Relaxed structures from a DFT study of an adlayer of CoCp on Co/Si-terminated CoSi2(110)

They can include metastable forms and reference structures, such as a clean host or a free molecule. Learned potentials proposed many of the starting structures, and made any amorphous part.

A slab (C5Co31H5Si60), relaxed in rev-vdW-DF2 with the first 54 atoms held:
101
Lattice="11.3475 0 0 -3.7825 10.6985 0 0 0 27.5" pbc="T T F"
Co 0 0 6
Si 6.935 0.446 6
Si 9.456 1.337 6
Co 5.043 1.783 6
Si 0.63 2.229 6
Si 3.152 3.12 6
Co -1.261 3.566 6
Si 5.674 4.012 6
Si 8.195 4.904 6
Co 3.783 5.349 6
Si -0.63 5.795 6
Si 1.891 6.687 6
Co -2.522 7.132 6
Si 4.413 7.578 6
Si 6.935 8.47 6
Co 2.522 8.915 6
Si -1.891 9.361 6
Si 0.63 10.253 6
Si 1.261 0.446 7.891
Co 8.195 0.892 7.891
Si 3.783 1.337 7.891
Si 6.304 2.229 7.891
Co 1.891 2.675 7.891
Si 8.826 3.12 7.891
Si 0 4.012 7.891
Co 6.935 4.458 7.891
Si 2.522 4.904 7.891
Si 5.043 5.795 7.891
Co 0.63 6.241 7.891
Si 7.565 6.687 7.891
Si -1.261 7.578 7.891
Co 5.674 8.024 7.891
Si 1.261 8.47 7.891
Si 3.782 9.361 7.891
Co -0.63 9.807 7.891
Si 6.304 10.253 7.891
Co 0 0 9.783
Si 6.935 0.446 9.783
Si 9.456 1.337 9.783
Co 5.043 1.783 9.783
Si 0.63 2.229 9.783
Si 3.152 3.12 9.783
Co -1.261 3.566 9.783
Si 5.674 4.012 9.783
Si 8.195 4.904 9.783
Co 3.783 5.349 9.783
Si -0.63 5.795 9.783
Si 1.891 6.687 9.783
Co -2.522 7.132 9.783
Si 4.413 7.578 9.783
Si 6.935 8.47 9.783
Co 2.522 8.915 9.783
Si -1.891 9.361 9.783
Si 0.63 10.253 9.783
Co 8.165 0.883 11.603
Co 1.911 2.672 11.644
Si 8.8 3.1 11.643
Co 6.945 4.493 11.604
Co 5.689 8.01 11.619
Si 1.303 8.477 11.632
Si 1.249 0.459 11.668
Si 3.798 1.336 11.69
Si 6.292 2.26 11.695
Si -0.001 3.984 11.685
Si 2.534 4.902 11.696
Si 5.034 5.79 11.711
Si -1.337 7.536 11.71
Si 3.801 9.351 11.681
Co -0.621 9.757 11.703
Si 6.293 10.252 11.68
Co 0.577 6.256 11.824
Si 7.596 6.707 11.762
Si 0.635 2.21 13.513
Si 3.138 3.133 13.537
Co 10.039 3.429 13.483
Si 8.172 4.85 13.528
Si 2.034 6.715 13.483
Co 2.536 8.92 13.51
Si -2.033 9.407 13.458
Si 0.737 10.36 13.529
Co 11.297 0.017 13.551
Si 6.972 0.474 13.561
Si 9.339 1.246 13.572
Co 5.047 1.847 13.567
Si 5.781 4.056 13.577
Co 3.817 5.337 13.594
Si 4.479 7.608 13.579
Si 6.848 8.465 13.583
Si -0.707 5.613 13.668
Co -2.516 7.146 13.733
Co -0.03 8.174 13.704
C -0.555 6.002 15.586
C 0.206 7.297 15.63
C -2 6.427 15.731
C -0.706 8.381 15.708
C -2.077 7.829 15.771
H 1.226 7.349 16.009
H 8.571 5.758 16.095
H -2.929 8.397 16.142
H -0.459 9.367 16.102
H -0.198 5.19 16.232

A slab (C5Co31H5Si60), relaxed in rev-vdW-DF2 with the first 54 atoms held:
101
Lattice="11.3475 0 0 -3.7825 10.6985 0 0 0 27.5" pbc="T T F"
Co 0 0 6
Si 6.935 0.446 6
Si 9.456 1.337 6
Co 5.043 1.783 6
Si 0.63 2.229 6
Si 3.152 3.12 6
Co -1.261 3.566 6
Si 5.674 4.012 6
Si 8.195 4.904 6
Co 3.783 5.349 6
Si -0.63 5.795 6
Si 1.891 6.687 6
Co -2.522 7.132 6
Si 4.413 7.578 6
Si 6.935 8.47 6
Co 2.522 8.915 6
Si -1.891 9.361 6
Si 0.63 10.253 6
Si 1.261 0.446 7.891
Co 8.195 0.892 7.891
Si 3.783 1.337 7.891
Si 6.304 2.229 7.891
Co 1.891 2.675 7.891
Si 8.826 3.12 7.891
Si 0 4.012 7.891
Co 6.935 4.458 7.891
Si 2.522 4.904 7.891
Si 5.043 5.795 7.891
Co 0.63 6.241 7.891
Si 7.565 6.687 7.891
Si -1.261 7.578 7.891
Co 5.674 8.024 7.891
Si 1.261 8.47 7.891
Si 3.782 9.361 7.891
Co -0.63 9.807 7.891
Si 6.304 10.253 7.891
Co 0 0 9.783
Si 6.935 0.446 9.783
Si 9.456 1.337 9.783
Co 5.043 1.783 9.783
Si 0.63 2.229 9.783
Si 3.152 3.12 9.783
Co -1.261 3.566 9.783
Si 5.674 4.012 9.783
Si 8.195 4.904 9.783
Co 3.783 5.349 9.783
Si -0.63 5.795 9.783
Si 1.891 6.687 9.783
Co -2.522 7.132 9.783
Si 4.413 7.578 9.783
Si 6.935 8.47 9.783
Co 2.522 8.915 9.783
Si -1.891 9.361 9.783
Si 0.63 10.253 9.783
Si 6.296 2.23 11.631
Co 0.577 6.215 11.609
Si -1.235 7.625 11.636
Co 5.664 8.031 11.595
Co -0.588 9.831 11.601
Si 1.301 0.456 11.679
Co 8.207 0.897 11.67
Si 3.785 1.368 11.696
Co 1.891 2.697 11.653
Si 8.844 3.131 11.681
Si -0.037 3.994 11.745
Si 2.482 4.925 11.671
Si 5.025 5.811 11.714
Si 7.55 6.736 11.672
Si 1.263 8.432 11.68
Si 3.785 9.33 11.667
Si 6.337 10.228 11.665
Co 6.949 4.441 11.879
Si 6.87 0.2 13.519
Si 9.664 1.224 13.469
Co 5.087 1.798 13.49
Co 3.592 5.57 13.533
Co -2.496 7.473 13.469
Si 0.658 2.245 13.589
Si 3.16 3.207 13.559
Si 8.263 5.234 13.563
Si -0.701 5.889 13.561
Si 4.583 7.631 13.617
Si 6.8 8.469 13.573
Co 2.56 8.686 13.551
Si 0.703 10.216 13.555
Co -3.651 10.577 13.555
Co 7.665 2.256 13.729
Co 9.959 3.567 13.663
Si 5.492 4.154 13.689
Si 1.552 6.615 13.689
Si -1.572 9.55 13.698
C 6.383 4.218 15.429
C 7.725 4.969 15.365
C 6.79 2.761 15.547
C 8.844 3.934 15.519
C 8.199 2.642 15.682
H 6.097 2.021 15.957
H 7.803 5.853 16.009
H 8.707 1.792 16.142
H 9.738 4.182 16.103
H 5.721 4.556 16.243

A slab (C5Co31H5Si60), relaxed in rev-vdW-DF2 with the first 54 atoms held:
101
Lattice="11.3475 0 0 -3.7825 10.6985 0 0 0 27.5" pbc="T T F"
Co 0 0 6
Si 6.935 0.446 6
Si 9.456 1.337 6
Co 5.043 1.783 6
Si 0.63 2.229 6
Si 3.152 3.12 6
Co -1.261 3.566 6
Si 5.674 4.012 6
Si 8.195 4.904 6
Co 3.783 5.349 6
Si -0.63 5.795 6
Si 1.891 6.687 6
Co -2.522 7.132 6
Si 4.413 7.578 6
Si 6.935 8.47 6
Co 2.522 8.915 6
Si -1.891 9.361 6
Si 0.63 10.253 6
Si 1.261 0.446 7.891
Co 8.195 0.892 7.891
Si 3.783 1.337 7.891
Si 6.304 2.229 7.891
Co 1.891 2.675 7.891
Si 8.826 3.12 7.891
Si 0 4.012 7.891
Co 6.935 4.458 7.891
Si 2.522 4.904 7.891
Si 5.043 5.795 7.891
Co 0.63 6.241 7.891
Si 7.565 6.687 7.891
Si -1.261 7.578 7.891
Co 5.674 8.024 7.891
Si 1.261 8.47 7.891
Si 3.782 9.361 7.891
Co -0.63 9.807 7.891
Si 6.304 10.253 7.891
Co 0 0 9.783
Si 6.935 0.446 9.783
Si 9.456 1.337 9.783
Co 5.043 1.783 9.783
Si 0.63 2.229 9.783
Si 3.152 3.12 9.783
Co -1.261 3.566 9.783
Si 5.674 4.012 9.783
Si 8.195 4.904 9.783
Co 3.783 5.349 9.783
Si -0.63 5.795 9.783
Si 1.891 6.687 9.783
Co -2.522 7.132 9.783
Si 4.413 7.578 9.783
Si 6.935 8.47 9.783
Co 2.522 8.915 9.783
Si -1.891 9.361 9.783
Si 0.63 10.253 9.783
Co 8.241 0.921 11.598
Si -0.012 4.012 11.646
Co 6.951 4.453 11.629
Si 2.53 4.916 11.644
Si 7.499 6.684 11.641
Co 5.617 8.008 11.612
Co -0.631 9.816 11.597
Si 1.264 0.409 11.662
Si 3.817 1.313 11.671
Si 6.345 2.227 11.678
Co 1.887 2.687 11.702
Si 8.855 3.151 11.725
Si 5.034 5.769 11.708
Si -1.292 7.615 11.689
Si 1.246 8.501 11.693
Si 3.794 9.411 11.656
Si 6.295 10.221 11.674
Co 0.629 6.215 11.891
Si 0.579 1.97 13.504
Si 3.401 2.988 13.492
Co 3.732 5.307 13.523
Co 8.56 7.395 13.489
Co 2.509 9.251 13.495
Co 7.584 10.457 13.55
Si 9.532 1.306 13.559
Co 5.197 1.603 13.56
Co -1.168 3.601 13.552
Si 5.742 3.969 13.576
Si 8.14 4.993 13.568
Si -0.922 6.004 13.606
Si 1.936 6.979 13.628
Si 4.297 7.642 13.557
Si -1.746 9.419 13.604
Si 0.465 10.219 13.617
Si 7.277 0.611 13.695
Si 6.52 8.413 13.735
Co 1.419 4.06 13.829
C -0.135 5.967 15.361
C 1.324 6.467 15.383
C -0.017 4.452 15.457
C 2.154 5.203 15.527
H -0.88 3.838 15.764
C 1.322 4.079 15.809
H 3.204 5.246 15.845
H -0.771 6.411 16.144
H 1.529 7.222 16.16
H 1.628 3.154 16.298

A slab (C5Co31H5Si60), relaxed in rev-vdW-DF2 with the first 54 atoms held:
101
Lattice="11.3475 0 0 -3.7825 10.6985 0 0 0 27.5" pbc="T T F"
Co 0 0 6
Si 6.935 0.446 6
Si 9.456 1.337 6
Co 5.043 1.783 6
Si 0.63 2.229 6
Si 3.152 3.12 6
Co -1.261 3.566 6
Si 5.674 4.012 6
Si 8.195 4.904 6
Co 3.783 5.349 6
Si -0.63 5.795 6
Si 1.891 6.687 6
Co -2.522 7.132 6
Si 4.413 7.578 6
Si 6.935 8.47 6
Co 2.522 8.915 6
Si -1.891 9.361 6
Si 0.63 10.253 6
Si 1.261 0.446 7.891
Co 8.195 0.892 7.891
Si 3.783 1.337 7.891
Si 6.304 2.229 7.891
Co 1.891 2.675 7.891
Si 8.826 3.12 7.891
Si 0 4.012 7.891
Co 6.935 4.458 7.891
Si 2.522 4.904 7.891
Si 5.043 5.795 7.891
Co 0.63 6.241 7.891
Si 7.565 6.687 7.891
Si -1.261 7.578 7.891
Co 5.674 8.024 7.891
Si 1.261 8.47 7.891
Si 3.782 9.361 7.891
Co -0.63 9.807 7.891
Si 6.304 10.253 7.891
Co 0 0 9.783
Si 6.935 0.446 9.783
Si 9.456 1.337 9.783
Co 5.043 1.783 9.783
Si 0.63 2.229 9.783
Si 3.152 3.12 9.783
Co -1.261 3.566 9.783
Si 5.674 4.012 9.783
Si 8.195 4.904 9.783
Co 3.783 5.349 9.783
Si -0.63 5.795 9.783
Si 1.891 6.687 9.783
Co -2.522 7.132 9.783
Si 4.413 7.578 9.783
Si 6.935 8.47 9.783
Co 2.522 8.915 9.783
Si -1.891 9.361 9.783
Si 0.63 10.253 9.783
Co 8.162 0.881 11.611
Co 1.862 2.677 11.607
Co 6.968 4.47 11.598
Si -1.265 7.584 11.623
Co 5.666 8.01 11.625
Si 1.308 8.483 11.644
Si 1.238 0.452 11.698
Si 3.769 1.391 11.698
Si 6.32 2.258 11.666
Si 8.839 3.099 11.699
Si -0.016 4.007 11.695
Si 2.532 4.88 11.679
Si 5.06 5.779 11.687
Co 0.632 6.28 11.695
Si 7.568 6.7 11.687
Si 3.778 9.355 11.709
Si 6.275 10.249 11.683
Co -0.563 9.812 11.882
Co 5.021 2.129 13.507
Si 2.078 6.591 13.509
Co -2.485 7.141 13.496
Co 2.493 8.913 13.53
Si -2.042 9.353 13.506
Co 11.26 0.011 13.552
Si 6.917 0.545 13.573
Si 9.302 1.294 13.589
Si 0.651 2.208 13.555
Si 2.937 3.072 13.614
Co 10.093 3.487 13.57
Si 8.228 4.9 13.557
Co 3.879 5.172 13.567
Si -0.67 5.663 13.564
Si 4.452 7.525 13.573
Si 6.873 8.434 13.574
Si 0.745 10.552 13.636
Si 5.967 4.199 13.679
Co 0.11 7.8 13.745
C 0.861 8.809 15.506
C 0.391 10.241 15.548
H 1.903 8.558 15.746
C -0.245 7.969 15.832
C -1.016 10.159 15.975
H 4.817 0.249 16.093
H 2.12 0.325 16.122
C -1.373 8.844 16.142
H -0.163 6.957 16.225
H -2.355 8.485 16.452

A slab (C10Co32H10Si60), relaxed in rev-vdW-DF2 with the first 54 atoms held:
112
Lattice="11.3475 0 0 -3.7825 10.6985 0 0 0 27.5" pbc="T T F"
Co 0 0 6
Si 6.935 0.446 6
Si 9.456 1.337 6
Co 5.043 1.783 6
Si 0.63 2.229 6
Si 3.152 3.12 6
Co -1.261 3.566 6
Si 5.674 4.012 6
Si 8.195 4.904 6
Co 3.783 5.349 6
Si -0.63 5.795 6
Si 1.891 6.687 6
Co -2.522 7.132 6
Si 4.413 7.578 6
Si 6.935 8.47 6
Co 2.522 8.915 6
Si -1.891 9.361 6
Si 0.63 10.253 6
Si 1.261 0.446 7.891
Co 8.195 0.892 7.891
Si 3.783 1.337 7.891
Si 6.304 2.229 7.891
Co 1.891 2.675 7.891
Si 8.826 3.12 7.891
Si 0 4.012 7.891
Co 6.935 4.458 7.891
Si 2.522 4.904 7.891
Si 5.043 5.795 7.891
Co 0.63 6.241 7.891
Si 7.565 6.687 7.891
Si -1.261 7.578 7.891
Co 5.674 8.024 7.891
Si 1.261 8.47 7.891
Si 3.782 9.361 7.891
Co -0.63 9.807 7.891
Si 6.304 10.253 7.891
Co 0 0 9.783
Si 6.935 0.446 9.783
Si 9.456 1.337 9.783
Co 5.043 1.783 9.783
Si 0.63 2.229 9.783
Si 3.152 3.12 9.783
Co -1.261 3.566 9.783
Si 5.674 4.012 9.783
Si 8.195 4.904 9.783
Co 3.783 5.349 9.783
Si -0.63 5.795 9.783
Si 1.891 6.687 9.783
Co -2.522 7.132 9.783
Si 4.413 7.578 9.783
Si 6.935 8.47 9.783
Co 2.522 8.915 9.783
Si -1.891 9.361 9.783
Si 0.63 10.253 9.783
Si 0.041 4.027 11.532
Si 3.824 9.376 11.532
Si 1.252 0.428 11.704
Si 3.798 1.33 11.652
Si 6.314 2.247 11.683
Co 1.888 2.697 11.659
Si 8.806 3.159 11.666
Co 6.922 4.476 11.656
Si 2.572 4.921 11.669
Si 5.034 5.778 11.704
Si 7.581 6.679 11.652
Si -1.251 7.596 11.683
Co 5.671 8.046 11.659
Si 1.241 8.509 11.666
Co -0.643 9.825 11.656
Si 6.355 10.27 11.669
Co 8.211 0.867 11.912
Co 0.646 6.216 11.912
Si 3.27 3.079 13.43
Co -1.118 3.744 13.373
Si 7.053 8.428 13.43
Co 2.665 9.094 13.373
Co 5.038 1.83 13.526
Si 0.604 2.112 13.487
Si 8.259 4.958 13.502
Co -2.526 7.179 13.526
Si 4.386 7.461 13.487
Si 0.695 10.308 13.502
Si 9.528 1.623 13.571
Si 5.684 4.071 13.572
Si 1.963 6.973 13.571
Si -1.88 9.42 13.572
Co 11.242 0.007 13.707
Co 1.346 4.192 13.711
Co 3.676 5.357 13.707
Co 5.129 9.541 13.711
Si 6.924 0.62 13.841
Si -0.64 5.968 13.841
C 9.144 1.445 15.43
C 1.579 6.795 15.43
C 10.291 0.421 15.569
C 7.808 0.698 15.588
C 0.658 4.595 15.636
C 2.727 5.772 15.569
C 0.244 6.046 15.589
C 4.439 9.944 15.634
C 2.072 4.47 15.676
C 5.853 9.819 15.675
H 9.241 2.362 16.025
H -0.011 3.831 16.037
H 1.675 7.712 16.025
H 3.769 9.182 16.035
H 2.591 3.596 16.075
H 6.37 8.944 16.075
H -0.217 0.647 16.235
H 3.567 5.999 16.235
H 7.179 1.03 16.429
H -0.386 6.378 16.429

A slab (C10Co32H10Si60), relaxed in rev-vdW-DF2 with the first 54 atoms held:
112
Lattice="11.3475 0 0 -3.7825 10.6985 0 0 0 27.5" pbc="T T F"
Co 0 0 6
Si 6.935 0.446 6
Si 9.456 1.337 6
Co 5.043 1.783 6
Si 0.63 2.229 6
Si 3.152 3.12 6
Co -1.261 3.566 6
Si 5.674 4.012 6
Si 8.195 4.904 6
Co 3.783 5.349 6
Si -0.63 5.795 6
Si 1.891 6.687 6
Co -2.522 7.132 6
Si 4.413 7.578 6
Si 6.935 8.47 6
Co 2.522 8.915 6
Si -1.891 9.361 6
Si 0.63 10.253 6
Si 1.261 0.446 7.891
Co 8.195 0.892 7.891
Si 3.783 1.337 7.891
Si 6.304 2.229 7.891
Co 1.891 2.675 7.891
Si 8.826 3.12 7.891
Si 0 4.012 7.891
Co 6.935 4.458 7.891
Si 2.522 4.904 7.891
Si 5.043 5.795 7.891
Co 0.63 6.241 7.891
Si 7.565 6.687 7.891
Si -1.261 7.578 7.891
Co 5.674 8.024 7.891
Si 1.261 8.47 7.891
Si 3.782 9.361 7.891
Co -0.63 9.807 7.891
Si 6.304 10.253 7.891
Co 0 0 9.783
Si 6.935 0.446 9.783
Si 9.456 1.337 9.783
Co 5.043 1.783 9.783
Si 0.63 2.229 9.783
Si 3.152 3.12 9.783
Co -1.261 3.566 9.783
Si 5.674 4.012 9.783
Si 8.195 4.904 9.783
Co 3.783 5.349 9.783
Si -0.63 5.795 9.783
Si 1.891 6.687 9.783
Co -2.522 7.132 9.783
Si 4.413 7.578 9.783
Si 6.935 8.47 9.783
Co 2.522 8.915 9.783
Si -1.891 9.361 9.783
Si 0.63 10.253 9.783
Co 1.891 2.675 11.633
Co 5.674 8.024 11.634
Si 1.254 0.437 11.686
Co 8.163 0.88 11.674
Si 3.797 1.358 11.696
Si 6.277 2.241 11.686
Si 8.853 3.108 11.687
Si -0.014 3.992 11.696
Co 6.967 4.47 11.672
Si 2.528 4.912 11.687
Si 5.037 5.786 11.685
Co 0.597 6.229 11.675
Si 7.579 6.707 11.694
Si -1.287 7.591 11.688
Si 1.287 8.457 11.688
Si 3.768 9.341 11.694
Co -0.597 9.819 11.673
Si 6.311 10.261 11.686
Si 9.489 1.349 13.523
Si 0.621 2.221 13.497
Si 3.161 3.128 13.499
Si 5.641 4.001 13.522
Si 1.925 6.697 13.523
Si 4.405 7.57 13.496
Si 6.942 8.478 13.498
Si -1.925 9.351 13.523
Co -0.001 0 13.566
Si 7.03 0.499 13.565
Co 5.034 1.8 13.584
Co -1.251 3.55 13.583
Si 8.094 4.846 13.566
Co 3.784 5.35 13.566
Si -0.533 5.847 13.57
Co 8.814 7.149 13.583
Co 2.534 8.899 13.583
Si 0.527 10.197 13.571
Co 9.445 5.352 15.207
Co 1.891 10.693 15.207
H 3.396 0.358 16.847
H 7.816 3.705 16.838
H 7.377 6.378 16.84
C 4.471 0.192 16.875
C 6.754 0.566 16.883
H 7.723 1.06 16.866
C 5.475 1.21 16.871
H 5.296 2.282 16.854
H -0.85 3.293 16.864
C -1.351 4.258 16.877
C 8.583 4.476 16.871
C -0.71 5.538 16.893
H 0.364 5.71 16.884
C 8.349 5.891 16.871
C -1.728 6.547 16.884
H -1.568 7.622 16.87
H 0.862 8.643 16.86
H 3.532 9.084 16.869
C 1.347 9.616 16.882
C 2.758 9.847 16.883

A slab (C10Co32H10Si60), relaxed in rev-vdW-DF2 with the first 54 atoms held:
112
Lattice="11.3475 0 0 -3.7825 10.6985 0 0 0 27.5" pbc="T T F"
Co 0 0 6
Si 6.935 0.446 6
Si 9.456 1.337 6
Co 5.043 1.783 6
Si 0.63 2.229 6
Si 3.152 3.12 6
Co -1.261 3.566 6
Si 5.674 4.012 6
Si 8.195 4.904 6
Co 3.783 5.349 6
Si -0.63 5.795 6
Si 1.891 6.687 6
Co -2.522 7.132 6
Si 4.413 7.578 6
Si 6.935 8.47 6
Co 2.522 8.915 6
Si -1.891 9.361 6
Si 0.63 10.253 6
Si 1.261 0.446 7.891
Co 8.195 0.892 7.891
Si 3.783 1.337 7.891
Si 6.304 2.229 7.891
Co 1.891 2.675 7.891
Si 8.826 3.12 7.891
Si 0 4.012 7.891
Co 6.935 4.458 7.891
Si 2.522 4.904 7.891
Si 5.043 5.795 7.891
Co 0.63 6.241 7.891
Si 7.565 6.687 7.891
Si -1.261 7.578 7.891
Co 5.674 8.024 7.891
Si 1.261 8.47 7.891
Si 3.782 9.361 7.891
Co -0.63 9.807 7.891
Si 6.304 10.253 7.891
Co 0 0 9.783
Si 6.935 0.446 9.783
Si 9.456 1.337 9.783
Co 5.043 1.783 9.783
Si 0.63 2.229 9.783
Si 3.152 3.12 9.783
Co -1.261 3.566 9.783
Si 5.674 4.012 9.783
Si 8.195 4.904 9.783
Co 3.783 5.349 9.783
Si -0.63 5.795 9.783
Si 1.891 6.687 9.783
Co -2.522 7.132 9.783
Si 4.413 7.578 9.783
Si 6.935 8.47 9.783
Co 2.522 8.915 9.783
Si -1.891 9.361 9.783
Si 0.63 10.253 9.783
Si -1.233 7.575 11.543
Si 6.303 2.263 11.567
Co 1.872 2.687 11.621
Si 6.301 10.246 11.647
Si 1.262 0.456 11.684
Co 8.165 0.939 11.699
Si 3.748 1.353 11.663
Si 8.9 3.153 11.685
Si -0.009 3.983 11.714
Si 2.552 4.885 11.672
Si 5.046 5.816 11.674
Co 0.639 6.254 11.656
Si 7.548 6.735 11.67
Co 5.654 8.04 11.665
Si 1.318 8.474 11.674
Si 3.764 9.353 11.721
Co 7.012 4.461 11.791
Co -0.628 9.756 11.897
Si 9.558 1.323 13.441
Co 5.113 1.895 13.41
Si -0.701 5.685 13.419
Si 2.018 6.619 13.439
Co -2.412 7.279 13.405
Co 11.314 0.035 13.514
Si 6.871 0.368 13.516
Si 3.146 3.142 13.526
Si 5.592 4.053 13.474
Si 6.979 8.514 13.524
Si 0.702 2.233 13.573
Si 8.231 5.128 13.621
Co 3.811 5.372 13.579
Si 4.43 7.619 13.574
Si 0.693 10.45 13.561
Co 7.609 2.553 13.72
Co 10.066 3.56 13.74
Co 0.086 7.736 13.707
Co 2.434 8.9 13.717
Si -1.929 9.528 13.814
C 0.299 10.327 15.424
C 8.126 4.773 15.541
C 7.36 3.478 15.62
C -0.656 8.144 15.612
C 1.432 9.29 15.574
C -1.05 9.602 15.566
C 8.267 2.393 15.718
C 9.577 4.34 15.685
C 0.755 7.997 15.675
C 9.643 2.932 15.757
H 4.189 0.552 16.005
H 6.342 3.442 16.009
H -1.349 7.395 16.001
H 8.017 1.417 16.136
H 10.488 2.367 16.149
H -1 4.998 16.084
H 1.258 7.117 16.084
H 7.779 5.588 16.192
H 2.264 9.504 16.256
H -1.683 9.94 16.401

A slab (C10Co32H10Si60), relaxed in rev-vdW-DF2 with the first 54 atoms held:
112
Lattice="11.3475 0 0 -3.7825 10.6985 0 0 0 27.5" pbc="T T F"
Co 0 0 6
Si 6.935 0.446 6
Si 9.456 1.337 6
Co 5.043 1.783 6
Si 0.63 2.229 6
Si 3.152 3.12 6
Co -1.261 3.566 6
Si 5.674 4.012 6
Si 8.195 4.904 6
Co 3.783 5.349 6
Si -0.63 5.795 6
Si 1.891 6.687 6
Co -2.522 7.132 6
Si 4.413 7.578 6
Si 6.935 8.47 6
Co 2.522 8.915 6
Si -1.891 9.361 6
Si 0.63 10.253 6
Si 1.261 0.446 7.891
Co 8.195 0.892 7.891
Si 3.783 1.337 7.891
Si 6.304 2.229 7.891
Co 1.891 2.675 7.891
Si 8.826 3.12 7.891
Si 0 4.012 7.891
Co 6.935 4.458 7.891
Si 2.522 4.904 7.891
Si 5.043 5.795 7.891
Co 0.63 6.241 7.891
Si 7.565 6.687 7.891
Si -1.261 7.578 7.891
Co 5.674 8.024 7.891
Si 1.261 8.47 7.891
Si 3.782 9.361 7.891
Co -0.63 9.807 7.891
Si 6.304 10.253 7.891
Co 0 0 9.783
Si 6.935 0.446 9.783
Si 9.456 1.337 9.783
Co 5.043 1.783 9.783
Si 0.63 2.229 9.783
Si 3.152 3.12 9.783
Co -1.261 3.566 9.783
Si 5.674 4.012 9.783
Si 8.195 4.904 9.783
Co 3.783 5.349 9.783
Si -0.63 5.795 9.783
Si 1.891 6.687 9.783
Co -2.522 7.132 9.783
Si 4.413 7.578 9.783
Si 6.935 8.47 9.783
Co 2.522 8.915 9.783
Si -1.891 9.361 9.783
Si 0.63 10.253 9.783
Co 6.934 4.458 11.633
Co -0.631 9.807 11.635
Si 1.246 0.425 11.695
Co 8.229 0.903 11.675
Si 3.79 1.347 11.686
Si 6.297 2.22 11.686
Co 1.859 2.663 11.673
Si 8.84 3.14 11.695
Si -0.027 4.025 11.687
Si 2.548 4.891 11.687
Si 5.029 5.775 11.695
Co 0.663 6.253 11.674
Si 7.572 6.695 11.686
Si -1.268 7.569 11.686
Co 5.64 8.013 11.673
Si 1.275 8.49 11.694
Si 3.756 9.374 11.687
Si 6.33 10.241 11.688
Si 6.901 0.436 13.523
Si 3.185 3.133 13.521
Si 5.666 4.007 13.499
Si 8.202 4.909 13.498
Si -0.665 5.782 13.521
Si 6.967 8.479 13.523
Si -1.902 9.352 13.498
Si 0.64 10.262 13.497
Si 9.357 1.286 13.573
Co 5.043 1.785 13.566
Si 0.726 2.284 13.562
Co 10.075 3.581 13.583
Co 3.793 5.334 13.585
Si 1.798 6.632 13.566
Co -2.522 7.131 13.567
Si 4.515 7.63 13.569
Co 2.511 8.932 13.583
Co -3.773 10.681 13.584
Co -0.619 1.779 15.209
Co 3.152 7.144 15.209
H 1.393 0.648 16.844
H 1.105 3.341 16.827
C 10.494 0.606 16.893
C 0.451 1.19 16.873
H 8.451 1.559 16.89
C 9.533 1.671 16.897
C 0.297 2.615 16.866
C 10.245 2.912 16.873
H 9.798 3.903 16.857
H 3.59 4.877 16.872
C 3.378 5.943 16.882
H 1.128 6.025 16.863
C 2.081 6.549 16.883
H 5.431 6.858 16.866
C 4.352 6.991 16.886
C 2.252 7.972 16.875
C 3.655 8.245 16.881
H 1.455 8.71 16.852
H 4.11 9.232 16.857
H 6.49 10.24 16.886
